Relaxed structures from a DFT study of O on N's site in TaN (P-6m2)

They can include metastable forms and reference structures, such as a clean host or a free molecule. Learned potentials proposed many of the starting structures, and made any amorphous part.

A periodic cell (N47OTa48), relaxed in PBEsol:
96
Lattice="0 -10.1294 0 -8.7723 5.0647 0 0 0 -11.4834" pbc="T T T"
Ta -0.014 -5.056 -11.468
Ta -7.31 -2.548 -11.468
Ta -5.834 0.009 -11.468
N -2.92 -8.438 -10.051
N -4.386 -5.908 -10.052
N -1.463 -5.903 -10.052
N -8.769 -3.379 -10.052
N -5.852 -3.378 -10.052
N -2.927 -3.374 -10.051
N -0.004 -3.377 -10.052
N -7.31 -0.843 -10.053
N -4.385 -0.839 -10.052
N -1.462 -0.843 -10.052
N -5.844 1.687 -10.052
N -7.31 4.217 -10.051
Ta -4.384 -7.596 -8.615
Ta -1.461 -7.596 -8.614
Ta -5.848 -5.066 -8.615
Ta -2.925 -5.063 -8.615
Ta 0 -5.064 -8.612
Ta -7.31 -2.532 -8.612
Ta -4.387 -2.531 -8.614
Ta -1.463 -2.531 -8.615
Ta -5.848 0.001 -8.612
Ta -2.922 0.002 -8.615
Ta 0 -0.001 -8.615
Ta -7.31 2.532 -8.614
N -2.922 -8.439 -7.18
N 0 -8.441 -7.18
N -4.386 -5.908 -7.18
N -1.463 -5.907 -7.18
N -5.848 -3.377 -7.18
N -2.925 -3.375 -7.18
N -0.001 -3.375 -7.18
N -7.31 -0.843 -7.18
N -4.385 -0.843 -7.18
N -1.462 -0.843 -7.18
N -5.847 1.689 -7.18
N -7.31 4.22 -7.18
Ta -4.384 -7.595 -5.745
Ta -1.461 -7.596 -5.745
Ta -5.848 -5.066 -5.745
Ta -2.925 -5.063 -5.745
Ta 0 -5.064 -5.747
Ta -7.31 -2.532 -5.747
Ta -4.387 -2.531 -5.745
Ta -1.464 -2.531 -5.745
Ta -5.848 0.001 -5.747
Ta -2.922 0.002 -5.745
Ta 0.001 -0.001 -5.745
Ta -7.31 2.532 -5.745
N -2.92 -8.438 -4.308
N -4.386 -5.908 -4.307
N -1.463 -5.903 -4.308
N -8.769 -3.379 -4.307
N -5.852 -3.379 -4.307
N -2.928 -3.374 -4.308
N -0.004 -3.377 -4.308
N -7.31 -0.843 -4.307
N -4.385 -0.839 -4.308
N -1.462 -0.843 -4.307
N -5.844 1.687 -4.308
N -7.31 4.217 -4.308
Ta -4.383 -7.596 -2.874
Ta -1.458 -7.594 -2.873
Ta -5.849 -5.067 -2.874
Ta -2.926 -5.062 -2.874
Ta -0.014 -5.055 -2.891
Ta -7.31 -2.548 -2.891
Ta -4.39 -2.529 -2.874
Ta -1.465 -2.531 -2.874
Ta -5.834 0.009 -2.891
Ta -2.922 0.003 -2.874
Ta 0.001 -0.002 -2.874
Ta -7.31 2.528 -2.873
N -2.92 -8.438 -1.438
N -4.386 -5.908 -1.438
N -1.451 -5.904 -1.438
N -8.763 -3.368 -1.438
N -5.857 -3.368 -1.438
N -2.928 -3.373 -1.438
O -7.309 -0.845 -1.438
N -4.397 -0.839 -1.438
N -1.462 -0.843 -1.438
N -8.77 1.678 -1.438
N -5.85 1.677 -1.438
N -7.31 4.216 -1.438
Ta -4.383 -7.596 -0.002
Ta -1.458 -7.594 -0.002
Ta -5.849 -5.067 -0.002
Ta -2.926 -5.062 -0.002
Ta -4.389 -2.529 -0.002
Ta -1.464 -2.531 -0.002
Ta -2.922 0.003 -0.002
Ta -7.31 2.529 -0.002
Ta -8.771 5.063 -0.002
